Relaxed structures: amorphous Si62B26Li12 oxide

A learned potential made each cell by melting and quenching, and DFT then relaxed it at 0 K.

A cell of the glass, with its volume free (B10Li4O63Si23), relaxed in r2SCAN+rVV10:
100
Lattice="10.8829 0 0 0 10.8829 0 0 0 10.8829" pbc="T T T"
O 9.992 3.985 0.144
O 6.716 1.658 0.226
O 0.116 10.476 0.213
O 9.319 1.198 0.331
Si 7.69 8.337 0.348
O 8.857 7.186 0.357
O 4.577 5.857 0.529
O 0.502 6.386 0.884
O 4.481 1.22 1.022
O 6.296 7.825 0.955
O 2.317 9.366 0.955
Si 8.005 1.723 1.117
O 8.315 9.54 1.24
B 9.272 4.125 1.273
Si 9.914 6.645 1.487
O 8.342 3.216 1.668
Si 5.587 6.503 1.656
O 9.398 5.222 2.088
B 2.163 9.814 2.241
O 6.598 5.527 2.305
Si 4.192 0.8 2.513
O 7.901 0.878 2.521
O 2.69 0.128 2.664
O 10.017 7.695 2.695
Si 8.423 10.246 2.665
O 4.526 7.081 2.808
Li 0.323 1.077 3.1
Li 7.728 4.472 3.107
O 1.393 9.123 3.14
O 9.974 10.262 3.196
O 5.197 10.559 3.152
O 4.267 2.062 3.506
Si 10.749 8.842 3.544
O 10.856 2.667 3.723
O 7.52 9.447 3.744
O 4.148 4.622 3.869
Si 4.139 6.224 4.115
Si 6.103 9.954 4.312
Si 4.801 3.259 4.419
O 6.446 3.299 4.461
O 2.661 6.66 4.63
O 0.482 5.149 4.707
Si 10.53 3.729 4.814
O 8.878 4.057 4.871
O 10.539 8.498 5.077
O 5.318 8.757 5.092
O 5.241 6.429 5.338
O 6.387 0.103 5.549
Si 7.588 3.419 5.624
Si 1.629 5.865 5.602
B 5.899 7.58 5.581
O 4.317 2.991 5.945
O 7.092 7.691 6.218
O 7.942 2.011 6.333
O 10.876 3.309 6.366
O 2.535 4.879 6.512
O 0.932 6.881 6.647
Si 10.592 7.915 6.582
Li 4.791 10.038 6.635
O 8.893 10.517 6.648
Si 7.526 0.498 6.654
O 7.017 4.355 6.793
Si 3.365 3.637 7.076
O 9.225 7.204 7.058
O 0.305 0.864 7.221
B 7.873 7.095 7.174
Si 0.666 2.406 7.488
O 3.392 10.769 7.473
O 2.291 2.509 7.561
O 0.016 9.169 7.555
Si 10.167 10.594 7.669
O 6.849 0.242 8.09
O 7.313 6.41 8.228
O 5.413 8.98 8.209
O 4.27 4.026 8.347
Si 7.359 4.788 8.318
B 2.848 9.933 8.315
O 3.106 8.549 8.425
O 8.86 4.333 8.671
B 4.382 8.164 8.681
Li 3.295 1.25 8.826
O 0.152 2.919 8.937
Si 6.307 10.006 9.143
O 9.662 0.054 9.164
B 5.169 3.385 9.194
O 0.225 5.596 9.279
O 6.378 4.036 9.364
O 4.696 7.079 9.419
O 2.058 10.448 9.376
Si 10.248 4.232 9.461
O 4.804 2.194 9.735
O 7.465 9.054 9.785
O 0.849 8.147 9.972
O 2.613 6.148 10.143
O 5.372 10.76 10.188
B 3.947 6.359 10.333
Si 1.08 6.568 10.26
B 9.98 0.277 10.473
Si 1.351 9.566 10.544
B 5.381 1.237 10.771

A cell of the glass, with its volume free (B9Li5O62Si23), relaxed in r2SCAN+rVV10:
99
Lattice="10.8028 0 0 0 10.8028 0 0 0 10.8028" pbc="T T T"
O 4.726 7.085 0.02
O 9.377 1.811 0.164
O 1.004 6.367 0.175
O 2.357 1.786 0.347
O 7.934 4.123 0.31
O 7.052 8.925 0.313
O 4.809 0.681 0.433
O 9.619 10.357 0.746
Li 0.834 2.588 0.848
O 2.71 8.273 1.172
O 9.7 5.575 1.443
Si 1.343 7.402 1.391
Si 4.24 7.663 1.423
Si 8.265 4.871 1.736
O 10.799 8.23 1.745
Si 5.401 1.064 1.864
Si 6.838 9.299 1.853
O 6.687 0.095 2.107
O 5.833 2.615 2.054
O 5.329 8.672 2.111
Si 9.807 9.484 2.08
O 7.29 6.054 2.283
O 0.725 3.5 2.419
O 4.003 6.429 2.456
O 8.313 8.974 2.564
O 8.127 3.657 2.83
O 1.633 6.532 2.764
B 2.866 5.868 2.948
O 4.323 0.756 3.03
O 10.662 10.307 3.192
Si 6.614 3.281 3.322
O 2.89 4.686 3.572
Si 1.622 3.64 3.669
O 5.931 4.614 3.917
Si 6.751 6.057 3.875
Li 0.174 7.054 3.995
Si 3.331 1.01 4.24
O 2.337 2.245 4.208
O 2.411 10.488 4.346
O 6.043 7.341 4.378
O 6.631 2.152 4.479
Si 0.825 10.163 4.487
O 8.125 5.766 4.787
Li 4.991 8.64 4.895
O 0.756 8.657 5.005
O 0.881 4.006 5.099
O 6.281 10.452 5.115
O 8.647 10.319 5.394
O 0.269 0.504 5.547
Si 5.929 1.193 5.538
O 4.291 1.214 5.591
B 7.401 9.879 5.71
O 0.511 6.551 5.782
Li 1.229 2.252 5.968
B 1.102 7.824 6.222
Si 0.469 5.031 6.285
Si 8.317 5.256 6.298
Si 9.655 0.351 6.361
O 2.561 7.659 6.403
O 9.06 1.824 6.629
O 7.336 3.992 6.648
O 9.753 4.605 6.593
O 7.171 9.066 6.758
O 4.8 8.806 6.881
O 6.511 1.562 7.027
Si 7.792 2.588 7.317
O 8.172 6.495 7.313
O 0.468 8.389 7.388
O 2.221 2.653 7.455
B 5.996 9.112 7.476
O 1.319 4.869 7.624
Si 3.614 7.865 7.596
Li 3.684 1.572 7.677
O 9.983 10.39 7.725
B 0.251 9.553 8.022
B 2.148 3.84 8.052
O 4.461 6.628 8.222
O 8.218 2.896 8.84
O 2.974 8.656 8.841
O 6.071 9.492 8.778
Si 8.275 6.906 8.86
O 8.512 8.495 9.039
B 2.448 9.896 9.025
O 1.096 10.101 8.973
O 2.929 4.285 9.118
O 3.299 0.159 9.161
O 4.38 2.417 9.399
B 4.13 3.769 9.469
O 6.845 6.512 9.488
Si 5.265 6.213 9.584
O 9.512 6.247 9.634
Si 7.435 9.503 9.681
O 5.133 4.62 9.836
O 8.056 0.19 9.86
Si 8.947 3.204 10.24
Si 3.577 1.296 10.336
O 10.417 3.979 10.262
B 9.013 0.512 10.791
Si 10.413 5.548 10.77

A cell of the glass, with its volume free (B10Li4O63Si23), relaxed in r2SCAN+rVV10:
100
Lattice="10.8681 0 0 0 10.8681 0 0 0 10.8681" pbc="T T T"
O 10.54 1.801 0.167
Si 9.12 0.993 0.277
O 4.088 3.841 0.279
O 4.178 9.781 0.432
Si 6.363 2.255 0.582
O 1.588 3.081 0.689
O 0.383 6.216 0.704
Si 3.937 0.445 0.843
O 7.915 1.9 0.786
Si 9.691 9.027 0.85
B 0.616 2.222 1.092
O 9.649 4.216 1.115
O 5.362 1.147 1.22
Si 4.87 8.472 1.152
O 9.186 10.558 1.163
O 6.142 3.658 1.371
B 4.81 4.023 1.42
O 6.368 8.938 1.575
O 0.306 9.006 1.607
O 8.599 8.197 1.722
O 2.902 0.449 2.078
B 0.919 6.122 2.052
O 2.021 6.807 2.278
B 7.432 8.574 2.33
O 0.609 1.744 2.36
O 4.102 7.91 2.403
O 4.187 4.428 2.523
Si 9.601 4.681 2.685
O 0.199 5.345 2.942
O 8.426 5.74 3.002
B 0.363 9.191 2.972
Si 1.69 0.771 3.09
B 3.049 7.321 3.233
O 6.131 5.841 3.506
O 0.826 10.346 3.529
O 9.268 3.388 3.582
O 10.587 8.256 3.737
O 7.317 8.565 3.714
Si 4.667 5.222 3.857
B 7.411 5.892 3.912
O 3.563 6.312 4.136
O 2.463 8.361 4.082
O 2.356 1.407 4.402
O 8.09 10.731 4.959
O 7.107 2.837 5.106
Si 8.726 3.008 5.055
O 4.8 4.143 5.052
O 7.706 6.071 5.25
Si 7.674 9.162 5.156
Si 10.467 8.041 5.323
O 4.796 1.511 5.511
O 9.5 1.668 5.487
Si 2.417 8.765 5.619
Si 3.262 0.96 5.676
Si 5.591 2.924 5.729
O 10.398 6.463 5.724
B 8.957 0.479 5.814
O 8.999 8.498 5.819
O 3.147 10.209 5.866
O 9.203 4.145 6.113
O 0.787 8.874 6.067
Si 9.009 5.742 6.166
O 6.501 8.981 6.263
O 2.928 7.657 6.681
O 2.651 1.741 6.937
O 9.252 10.816 7.064
O 5.669 3.307 7.321
B 1.465 1.583 7.613
O 1.633 5.407 7.564
B 6.391 8.985 7.634
O 0.649 2.783 7.725
O 8.664 6.197 7.699
O 7.323 1.458 7.766
Si 2.366 6.834 7.975
Li 0.896 9.547 8.118
Si 8.163 0.164 8.235
O 1.024 0.499 8.214
O 5.452 8.241 8.252
Si 1.233 4.121 8.44
O 7.217 9.753 8.44
Si 6.685 2.782 8.45
O 7.848 3.881 8.779
O 3.707 6.406 8.813
O 1.295 7.71 8.8
Li 10.16 7.442 8.877
Li 10.599 1.565 8.992
Si 7.898 5.492 8.97
O 6.389 5.994 9.137
O 2.565 3.572 9.169
Si 5.125 7.02 9.263
O 0.085 4.527 9.544
O 8.952 0.611 9.568
O 6.041 2.34 9.857
O 8.903 5.923 10.178
O 10.002 8.657 10.224
O 3.276 1.362 10.533
Si 2.891 2.945 10.593
Li 1.028 7.948 10.717
Si 10.22 5.192 10.818
O 5.019 7.395 10.819

A cell of the glass, with its volume free (B9Li5O62Si23), relaxed in r2SCAN+rVV10:
99
Lattice="10.798 0 0 0 10.798 0 0 0 10.798" pbc="T T T"
O 1.063 3.934 0.004
Si 10.08 8.406 0.1
O 3.736 8.829 0.094
O 3.424 1.564 0.248
Si 7.955 4.877 0.173
O 1.153 0.966 0.282
O 4.345 6.263 0.448
O 9.273 4.069 0.614
B 0.065 0.234 0.654
O 5.686 0.408 0.753
O 6.188 8.137 0.829
B 2.341 1.119 0.945
O 0.349 7.476 0.882
Si 4.589 7.809 0.948
O 8.683 8.463 0.923
Li 8.007 10.732 0.878
Li 5.122 4.067 0.982
Si 10.762 3.963 1.218
O 7.622 5.949 1.368
O 9.908 0.546 1.588
Si 7.495 7.547 1.578
O 10.792 2.663 2.169
O 0.279 5.21 2.186
O 2.346 0.812 2.276
Si 5.757 0.968 2.253
O 5.694 2.649 2.334
Si 0.488 6.786 2.359
B 9.916 1.654 2.487
O 4.259 7.963 2.511
O 7.222 0.485 2.696
O 1.922 7.001 3.032
O 4.541 0.412 3.174
O 7.534 7.769 3.18
B 3.199 0.66 3.342
O 10.153 7.465 3.27
O 9.105 1.686 3.544
Si 3.319 7.419 3.698
B 7.841 1.055 3.93
Si 5.859 3.081 3.937
Si 8.799 7.449 4.16
O 6.157 4.635 4.295
O 4.318 2.868 4.424
O 4.094 6.195 4.404
O 6.919 2.044 4.529
O 2.611 0.711 4.569
O 8.67 5.981 4.809
O 3.067 8.621 4.758
O 7.951 10.736 4.885
B 9.041 9.982 5.159
Si 5.234 5.513 5.341
O 8.931 8.617 5.253
O 10.267 10.545 5.419
O 2.085 3.652 5.584
Si 3.619 3.247 5.833
B 3.695 8.831 5.962
Si 2.981 0.54 6.144
O 10.69 4.87 6.127
Si 9.123 5.282 6.182
O 6.127 6.502 6.248
O 10.758 2.255 6.295
O 4.025 10.125 6.328
O 4.463 4.507 6.384
O 8.297 3.931 6.503
Li 6.549 10.45 6.544
Si 0.033 0.68 6.592
Si 0.797 3.617 6.555
O 3.657 1.894 6.737
O 4.039 7.807 6.749
O 1.569 0.254 6.896
O 9.009 6.434 7.317
O 7.554 1.343 7.372
Si 5.506 7.501 7.426
Si 7.747 2.993 7.699
O 6.393 8.783 7.68
O 10.03 0.319 7.982
O 1.314 3.654 8.103
O 6.511 3.799 8.301
Si 8.633 0.954 8.63
Si 9.454 6.45 8.85
O 5.068 6.655 8.764
O 8.889 2.59 8.856
Li 0.803 10.02 8.852
O 2.401 9.296 8.975
O 10.769 5.591 9.114
Li 6.582 9.633 9.32
Si 1.265 4.684 9.362
O 2.56 5.656 9.359
O 9.794 7.948 9.377
O 4.475 10.481 9.38
B 5.861 3.473 9.532
O 5.601 2.064 9.573
Si 4.144 5.711 9.688
O 8.237 5.829 9.696
B 3.456 9.493 9.676
O 8.053 0.029 9.76
O 4.606 4.178 9.771
Si 4.759 0.964 10.315
O 6.722 3.892 10.738
O 10.702 9.886 10.725

A cell of the glass, with its volume free (B10Li4O63Si23), relaxed in r2SCAN+rVV10:
100
Lattice="10.9819 0 0 0 10.9819 0 0 0 10.9819" pbc="T T T"
Si 6.561 8.128 0.031
O 0.73 3.904 0.203
B 3.43 1.667 0.321
Si 7.995 2.638 0.322
Si 8.076 10.688 0.427
O 7.622 1.179 0.954
Li 10.822 8.775 1.108
O 4.323 1.676 1.351
O 8.225 3.866 1.374
Li 8.315 6.559 1.445
B 0.791 4.314 1.493
O 8.977 9.876 1.55
O 6.398 7.756 1.608
O 4.605 9.734 1.608
Li 2.813 9.992 1.733
O 10.058 7.108 1.767
O 1.92 4.939 1.945
O 10.751 4.024 2.38
Si 5.694 9.054 2.483
O 1.155 9.334 2.581
Si 9.185 3.964 2.686
B 8.356 9.364 2.702
Si 4.608 2.321 2.793
O 4.171 3.882 2.831
B 10.033 7.548 3.007
O 7.086 9.819 2.953
Si 3.009 4.957 3.124
O 6.164 2.221 3.23
O 3.675 6.405 3.303
O 9.002 8.43 3.448
O 8.703 5.34 3.456
O 8.766 2.714 3.636
O 3.709 1.519 3.875
O 5.051 8.546 3.874
O 0.079 7.311 3.971
Si 1.009 8.722 4.042
Si 7.285 2.618 4.323
Si 3.869 7.597 4.39
O 2.19 4.648 4.502
O 2.442 8.267 4.708
O 6.933 4.101 4.914
Si 7.953 5.359 4.92
O 7.11 6.689 5.135
Li 0.504 5.752 5.175
O 0.203 9.598 5.161
Si 3.585 1.566 5.485
O 7.366 1.651 5.594
B 2.333 4.082 5.762
O 4.559 7.112 5.78
O 2.377 0.57 5.859
O 3.223 3.071 5.993
O 9.136 5.208 6.03
O 4.924 1.025 6.182
Si 6.106 7.437 6.164
O 6.649 8.954 6.273
B 10.511 9.469 6.339
O 9.184 9.86 6.415
O 0.237 2.692 6.673
O 1.505 4.661 6.673
Si 6.358 1.359 6.838
B 1.806 0.463 7.073
O 0.428 0.389 7.176
Si 7.763 9.717 7.179
B 10.731 1.592 7.263
O 0.134 8.776 7.396
O 7.056 0.131 7.606
B 0.695 3.784 7.569
O 6.228 6.802 7.65
Si 9.207 5.114 7.677
O 6.076 2.596 7.834
O 9.667 1.588 8.135
O 10.598 4.535 8.129
O 2.535 0.432 8.236
O 7.936 4.318 8.249
O 9.114 6.616 8.238
O 3.661 6.735 8.408
O 8.012 8.909 8.553
O 1.475 3.215 8.659
Si 5.192 6.457 8.837
Si 6.572 3.733 8.861
O 1.366 7.007 8.874
Si 0.611 8.412 8.887
B 2.528 6.325 9.047
O 5.484 4.895 9.154
Si 8.847 7.766 9.299
Si 1.861 0.108 9.686
Si 9.935 1.232 9.69
O 1.532 9.501 9.678
O 2.597 5.264 9.893
O 10.283 8.281 9.869
O 0.506 0.925 10.01
Si 1.934 3.804 10.07
O 5.426 7.49 10.077
O 9.074 10.926 10.155
O 6.819 3.056 10.305
O 9.416 2.485 10.557
O 7.951 7.313 10.591
O 3.067 2.825 10.705
O 2.889 0.445 10.907
O 6.874 9.723 10.906

A cell of the glass, with its volume free (B10Li4O63Si23), relaxed in r2SCAN+rVV10:
100
Lattice="11.2089 0 0 0 11.2089 0 0 0 11.2089" pbc="T T T"
O 1.877 1.643 0.472
O 3.699 11.062 0.47
Si 2.094 0.048 0.626
Si 5.188 3.043 0.622
O 4.192 8.596 0.602
Si 9.56 9.108 0.647
O 9.823 10.707 0.587
Si 6.746 0.589 0.825
O 10.21 1.81 0.82
O 9.095 4.261 0.903
B 9.407 0.715 1.011
O 5.79 6.615 1.002
O 6.151 10.336 1.087
O 5.641 1.65 1.334
Si 4.593 9.98 1.315
O 8.157 0.863 1.579
O 5.237 4.097 1.815
B 9.576 5.14 1.815
O 1.593 10.651 2.051
O 10.892 4.997 2.232
O 9.393 8.689 2.192
O 8.778 6.147 2.275
Si 5.602 6.937 2.637
O 4.029 10.093 2.833
O 3.997 6.656 2.869
B 0.314 5.898 3.064
O 6.131 8.331 3.078
Si 5.969 4.178 3.237
Si 9.328 7.405 3.161
Si 2.46 9.916 3.221
O 7.431 3.404 3.329
O 1.63 5.73 3.387
O 2.088 8.355 3.373
O 6.277 5.715 3.518
O 10.848 6.964 3.583
Si 2.723 6.915 3.783
B 7.859 2.627 4.349
O 5 3.439 4.331
O 8.581 7.692 4.546
O 9.253 2.507 4.552
O 2.188 10.632 4.627
B 10.29 3.237 4.785
Li 6.072 8.868 4.854
O 0.074 3.913 5.043
O 7.032 2.026 5.241
Li 1.658 4.982 5.36
O 2.912 6.645 5.371
Si 5.577 2.691 5.642
B 8.836 7.558 5.884
O 4.566 1.58 6.209
Si 1.99 10.131 6.159
O 6.813 10.18 6.171
O 4.582 8.261 6.289
B 3.309 7.664 6.437
O 8.923 6.303 6.451
O 2.176 8.604 6.503
O 0.494 10.604 6.521
B 3.354 1.158 6.671
O 5.963 3.882 6.691
O 8.95 8.646 6.673
Li 5.029 10.054 6.73
O 2.311 2.011 6.89
O 3.198 11.015 6.921
Si 8.045 9.95 7.12
O 9.21 11.102 7.357
B 6.877 3.669 7.683
O 3.302 6.862 7.775
Li 5.143 7.373 7.847
Si 10.758 10.923 7.789
O 0.614 3.631 7.956
Si 8.763 5.883 8.018
O 7.764 4.618 8.062
Si 1.334 2.201 8.187
O 6.864 2.444 8.303
O 0.176 1.095 8.393
O 7.504 9.577 8.639
O 10.19 5.529 8.662
O 8.11 7.03 8.918
O 10.882 9.71 8.864
Si 0.254 4.676 9.143
Si 2.587 6.806 9.214
O 2.34 2.308 9.442
O 1.533 5.595 9.397
O 1.769 8.161 9.553
Si 7.49 8.33 9.64
Si 7.267 2.345 9.863
O 5.917 7.913 9.872
O 8.817 2.738 10.033
Si 0.635 9.176 10.055
O 3.775 6.536 10.309
O 7.01 0.847 10.44
O 11.146 3.832 10.497
O 1.358 10.485 10.643
O 6.3 3.365 10.686
B 2.634 2.34 10.774
O 8.255 8.658 11.016
Si 4.933 7.364 11.08
O 3.735 3.034 11.165
Si 9.855 3.157 11.199
O 10.889 8.456 11.17
